Relaxed structures: amorphous Fe55B34Zr11

A learned potential made each cell by melting and quenching, and DFT then relaxed it at 0 K.

A cell of the glass, with its volume free (34 B, 55 Fe and 11 Zr atoms), relaxed in r2SCAN:
100
Lattice="10.223 0 0 0 10.223 0 0 0 10.223" pbc="T T T"
Fe 6.729 6.071 0.055
Fe 9.423 9.595 0.151
Zr 1.976 6.517 0.283
Zr 6.441 9.249 0.286
Fe 2.164 1.676 0.418
B 0.163 1.137 0.481
Fe 4.223 5.084 0.517
B 9.902 7.661 0.592
Fe 3.274 9.547 0.645
B 3.673 3.077 0.937
B 8.374 3.889 0.928
Fe 4.617 7.29 0.915
B 6.259 1.409 1.026
B 8.231 7.323 1.014
Fe 8.284 1.684 1.058
Fe 6.327 3.539 1.25
Fe 1.773 4.197 1.465
B 9.856 4.448 1.685
Fe 1.129 8.852 1.797
B 5.763 5.595 1.947
B 9.85 0.382 2.004
Fe 4.506 1.385 2.035
B 3.045 7.949 2.14
Fe 7.955 5.561 2.203
Fe 0.419 2.285 2.333
Fe 10.087 6.521 2.286
Fe 8.797 8.903 2.344
B 2.696 2.584 2.517
Fe 4.279 4.133 2.616
Fe 6.687 7.526 2.55
Fe 4.657 9.085 2.645
Fe 6.726 10.184 2.795
Fe 2.621 0.481 3.04
Fe 8.41 3.436 3.036
Fe 2.189 6.135 3.038
Fe 4.461 6.689 3.181
Fe 6.365 2.283 3.291
Fe 8.659 1.118 3.546
B 2.434 4.097 3.635
Fe 0.342 4.518 3.633
B 10.212 8.154 3.709
B 5.013 0.386 3.928
Fe 0.516 10.133 3.917
Fe 1.529 2.404 4.43
B 9.747 2.68 4.45
B 3.746 5.059 4.42
B 0.39 6.586 4.406
Fe 8.464 6.891 4.37
Zr 6.294 4.949 4.545
Zr 2.585 8.38 4.582
Fe 8.392 9.311 4.636
Zr 4.029 2.55 4.688
B 6.436 0.83 4.908
Zr 5.953 8.4 5.117
B 2.195 0.768 5.317
B 4.269 6.486 5.269
Fe 7.886 2.404 5.355
Fe 9.054 4.608 5.471
B 0.499 3.255 5.84
Fe 0.254 8.241 5.781
Zr 1.829 5.346 5.942
B 9.586 6.497 6.033
Fe 4.41 0.264 6.075
Zr 9.964 0.865 6.293
Fe 5.831 2.613 6.522
Fe 4.413 4.721 6.573
B 5.41 6.524 6.601
B 7.589 3.736 6.837
Fe 8.423 8.406 6.844
Fe 6.988 0.325 6.907
Fe 3.797 7.751 6.936
Fe 2.167 9.826 6.948
B 1.745 7.744 7.072
B 7.934 2.173 7.477
Zr 2.546 2.358 7.547
Fe 9.664 3.49 7.544
Zr 7.553 5.938 7.506
B 5.071 1.432 7.84
Fe 0.138 6.703 7.958
Fe 6.128 8.284 7.951
B 2.345 6.434 8.098
Fe 0.184 9.157 8.252
Fe 4.358 9.923 8.335
B 3.119 4.843 8.439
B 8.146 9.651 8.553
Fe 4.616 6.38 8.654
Zr 5.302 3.738 8.831
Fe 1.073 4.703 8.773
Fe 9.19 1.243 8.871
Fe 2.391 8.446 8.901
B 2.517 0.352 9.005
Fe 6.807 1.333 9.142
Fe 7.928 3.605 9.194
Fe 8.502 7.738 9.199
B 4.431 8.253 9.382
B 2.747 3.698 9.775
Fe 4.453 1.464 9.9
Fe 9.326 5.616 10.117
B 1.246 10.017 10.075
Fe 10.209 3.156 10.154

A cell of the glass, with its volume free (34 B, 55 Fe and 11 Zr atoms), relaxed in r2SCAN:
100
Lattice="10.2223 0 0 0 10.2223 0 0 0 10.2223" pbc="T T T"
Fe 7.467 5.838 0
Fe 6.359 1.818 0.348
Fe 2.178 6.067 0.41
Fe 9.804 5.978 0.478
Fe 4.878 6.584 0.537
Fe 2.963 8.584 0.533
Fe 0.263 1.572 0.558
Fe 8.634 8.26 0.806
Fe 8.363 0.641 1.004
Zr 3.096 1.542 1.058
Fe 8.687 3.567 1.238
B 0.723 7.458 1.194
Fe 0.567 9.512 1.329
B 2.401 3.977 1.443
B 6.799 7.168 1.428
Zr 5.726 9.52 1.568
Zr 5.835 4.272 1.73
B 3.494 5.218 1.905
B 5.324 1.867 2.213
B 9.393 1.837 2.422
Fe 1.005 2.833 2.48
Fe 8.167 5.862 2.518
B 0.776 0.838 2.589
Fe 3.493 7.216 2.574
B 1.551 7.991 2.591
B 7.564 8.18 2.724
Fe 2.845 9.61 2.695
Zr 1.096 5.444 2.885
Fe 7.286 1.83 3.045
Fe 3.557 3.185 3.026
Fe 9.693 7.666 2.988
Fe 5.752 7.169 3.143
Fe 8.663 9.954 3.14
B 7.418 3.963 3.389
B 4.421 8.818 3.623
Fe 9.358 3.683 3.717
Fe 4.619 0.92 3.804
Fe 0.896 9.505 3.912
Fe 4.01 5.254 3.968
Fe 2.131 1.432 4.16
B 7.762 7.249 4.16
Fe 9.935 1.458 4.429
Fe 6.536 5.509 4.508
B 0.999 3.206 4.629
Fe 5.723 3.253 4.591
Fe 1.526 7.358 4.733
B 6.37 1.361 4.883
Zr 6.349 9.243 4.87
Fe 9.215 5.942 5.037
B 8.031 0.76 5.113
B 7.791 3.933 5.066
Fe 3.187 9.682 5.13
Zr 9.297 8.765 5.539
Fe 3.42 2.775 5.564
Zr 4.266 7.082 5.713
B 7.199 7.091 5.75
B 1.143 0.168 5.755
B 4.672 4.685 5.814
Fe 9.42 3.6 6.249
Zr 1.906 4.964 6.194
B 9.167 1.389 6.352
Fe 0.955 2.182 6.527
Fe 7.196 2.357 6.485
B 0.329 6.831 6.491
Fe 4.998 1.23 6.561
B 5.138 3.332 6.742
B 9.631 5.499 7.032
Fe 1.569 8.428 6.968
Fe 4.159 9.067 7.105
Fe 7.799 0.035 7.17
Fe 2.566 0.595 7.219
Zr 7.018 5.037 7.155
Fe 6.467 7.946 7.407
B 5.862 9.84 7.739
Fe 0.065 0.077 7.764
Fe 4.331 4.992 7.869
B 0.788 3.674 8.075
B 6.406 1.174 8.321
Fe 3.059 2.674 8.34
Zr 8.822 7.621 8.317
Fe 0.797 5.978 8.513
Fe 3.105 6.94 8.551
B 1.094 2.02 8.659
Fe 5.58 2.962 8.685
B 2.37 4.751 8.653
B 2.887 9.073 8.678
Zr 8.706 2.097 8.76
B 5.936 6.579 8.841
Fe 9.116 4.672 8.885
Fe 4.396 0.597 9.052
Fe 4.916 8.459 9.221
Fe 7.185 9.786 9.413
Fe 1.66 0.205 9.473
B 5.762 4.925 9.463
Fe 0.872 8.153 9.469
B 9.555 9.814 9.739
B 7.188 3.861 9.757
B 6.724 7.788 9.994
Fe 3.738 4.315 10.102
Fe 0.988 3.776 10.177

A cell of the glass, with its volume free (34 B, 55 Fe and 11 Zr atoms), relaxed in r2SCAN:
100
Lattice="10.2231 0 0 0 10.2231 0 0 0 10.2231" pbc="T T T"
Fe 1.805 2.915 0.308
Fe 3.109 0.645 0.371
Fe 0.545 0.949 0.419
Fe 1.134 7.246 0.417
B 2.905 8.609 0.351
Fe 6.45 4.281 0.519
B 8.316 4.827 0.488
Fe 0.047 4.813 0.646
Fe 9.563 9.17 0.705
Fe 6.924 6.561 0.8
B 7.554 8.466 0.913
Fe 6.986 0.373 1.096
B 6.309 2.351 1.131
B 3.4 2.649 1.576
Fe 4.793 6.193 1.668
Fe 1.436 9.378 1.745
B 2.726 7.557 1.809
B 8.676 7.645 2.064
Fe 9.252 0.944 2.231
Fe 4.981 3.746 2.187
Zr 2.392 5.135 2.211
B 8.136 9.405 2.224
Fe 4.932 1.265 2.333
Fe 8.58 5.508 2.422
Fe 3.928 9.223 2.357
Fe 2.19 1.244 2.577
B 6.443 5.315 2.559
Fe 0.406 7.045 2.662
Zr 7.453 2.997 3.127
B 3.743 7.204 3.149
Zr 6.519 7.871 3.237
Zr 0.229 3.187 3.386
Fe 9.566 9.043 3.528
B 0.512 0.58 3.572
Fe 7.381 0.278 3.842
B 3.632 0.577 3.893
B 5.207 9.966 3.98
Fe 4.935 5.603 4.093
Zr 3.389 3.059 4.173
B 7.129 5.431 4.168
B 0.463 5.613 4.153
Fe 8.76 6.851 4.351
Zr 1.92 8.942 4.355
Fe 2.594 6.282 4.681
Fe 5.491 1.678 4.806
Fe 4.445 8.137 4.829
B 8.768 2.819 5.134
Fe 9.455 0.889 5.221
Fe 1.703 1.195 5.236
Fe 9.025 4.851 5.519
B 7.458 1.684 5.608
Fe 6.627 3.775 5.618
Fe 0.43 7.145 5.637
Fe 8.489 8.74 5.701
Fe 1.283 4.736 5.805
Fe 6.327 9.661 5.783
Fe 3.949 0.051 5.85
B 0.131 2.907 5.947
B 4.268 6.532 6.04
Fe 6.511 6.479 5.997
Fe 4.22 4.407 6.131
B 1.945 2.968 6.205
B 2.761 5.796 6.664
Fe 2.683 8.032 6.796
B 2.132 10.017 6.844
Fe 3.679 2.112 6.983
Fe 8.456 2.911 7.148
B 7.651 5.039 7.094
Fe 0.22 9.131 7.078
B 7.075 8.248 7.224
Fe 6.046 1.469 7.301
Fe 8.754 6.92 7.3
Fe 4.994 8.172 7.282
B 0.216 3.963 7.418
Fe 8.244 0.48 7.491
B 6.241 9.658 7.941
Zr 0.944 1.611 8.008
Fe 2.554 4.015 8.064
Fe 4.116 6.179 8.11
Zr 5.739 3.977 8.205
Zr 0.996 6.328 8.198
Fe 3.77 0.03 8.305
Fe 6.812 6.481 8.583
Fe 8.854 4.756 8.7
B 3.303 8.104 8.81
B 9.979 8.275 9.005
B 9.739 10.079 8.986
B 3.293 2.238 9.084
B 0.638 3.971 9.099
Fe 7.966 8.859 9.056
Fe 1.566 9.281 9.09
B 6.729 0.475 9.158
Fe 5.205 1.713 9.854
Zr 8.437 2.246 9.944
B 5.241 5.893 9.873
B 1.923 4.949 9.996
Zr 5.318 8.704 10.141
Fe 3.914 4.151 10.219
Fe 3.272 6.535 10.178
Fe 9.041 6.837 10.21

A cell of the glass, with its volume free (34 B, 55 Fe and 11 Zr atoms), relaxed in r2SCAN:
100
Lattice="10.2234 0 0 0 10.2234 0 0 0 10.2234" pbc="T T T"
Fe 2.417 6.964 0.042
Zr 5.931 2.981 0.148
B 8.398 5.007 0.236
Fe 6.44 5.751 0.176
B 7.785 1.191 0.28
Fe 8.941 3.043 0.318
Fe 3.454 4.674 0.401
Fe 6.009 0.146 0.546
B 9.899 7.665 0.459
B 3.425 2.523 0.644
Fe 2.106 0.961 0.688
Fe 3.586 9.266 0.73
Fe 1.111 8.996 0.919
Fe 6.72 8.209 1.039
Fe 1.147 3.233 1.075
Fe 4.622 7.076 1.148
Fe 9.799 0.93 1.265
B 1.666 5.198 1.286
Fe 8.574 6.543 1.492
B 9.765 4.755 1.562
B 7.857 10.203 1.611
Fe 0.714 6.768 2.014
B 2.711 7.804 1.967
Fe 7.528 4.283 2.078
B 5.008 9.243 2.091
Fe 4.538 1.162 2.167
Fe 7.359 1.853 2.316
Fe 5.106 4.979 2.289
Fe 9.158 8.756 2.291
B 6.67 6.282 2.365
Fe 3.446 3.258 2.558
Fe 3.002 5.88 2.71
Fe 9.532 2.962 2.786
B 5.733 3.138 2.785
B 0.681 10.097 2.751
Fe 1.574 1.691 2.9
B 7.462 7.689 2.967
Fe 2.839 9.613 2.974
Fe 1.205 4.474 3.212
Fe 6.563 9.81 3.232
B 2.469 7.61 3.685
Zr 8.976 5.713 3.928
B 1.093 6.435 4.027
Zr 5.107 7.418 3.955
Fe 0.61 8.504 4.028
Fe 6.4 4.712 4.321
Fe 5.891 1.845 4.374
B 1.47 0.231 4.508
Zr 9.083 0.535 4.459
Fe 3.506 1.184 4.48
Fe 8.082 3.035 4.769
Fe 7.914 8.403 4.815
Zr 3.932 4.109 5.054
Zr 0.872 2.753 5.188
B 0.852 5.286 5.348
Fe 2.858 8.952 5.332
Fe 2.568 6.509 5.438
Fe 10.027 7.271 5.824
B 7.598 4.698 5.929
B 6.414 7.832 6.165
Zr 5.365 10.01 6.208
Fe 7.867 6.57 6.446
Fe 0.775 9.299 6.399
B 4.255 2.017 6.468
Fe 2.379 0.831 6.599
B 9.078 2.215 6.621
Fe 9.508 4.533 6.621
Fe 5.778 5.551 6.626
Fe 4.42 7.572 6.665
B 10.142 0.891 6.866
B 2.736 2.766 6.984
Fe 1.968 4.608 7.009
Zr 6.652 2.698 7.111
B 3.678 5.677 7.081
B 0.701 6.069 7.065
Zr 8.377 9.3 7.398
B 2.956 9.227 7.488
B 9.407 6.54 7.713
Fe 0.648 2.582 7.794
Fe 2.329 7.144 7.815
Fe 4.232 3.84 7.87
B 8.973 3.277 8.137
Fe 6.411 7.551 8.281
Fe 7.871 4.976 8.4
B 5.932 4.65 8.573
Fe 0.831 0.228 8.734
B 2.83 5.227 8.726
Zr 4.088 0.978 8.813
Fe 8.87 1.408 8.777
Fe 0.392 8.071 8.763
B 6.825 0.862 8.921
Fe 4.616 6.162 8.932
Fe 4.34 8.535 8.889
B 6.125 9.528 8.85
Fe 2.386 3.081 9.178
B 2.332 8.983 9.236
Zr 0.408 5.199 9.377
Fe 8.395 7.05 9.381
B 0.522 2.045 9.775
Fe 8.709 9.35 10.078
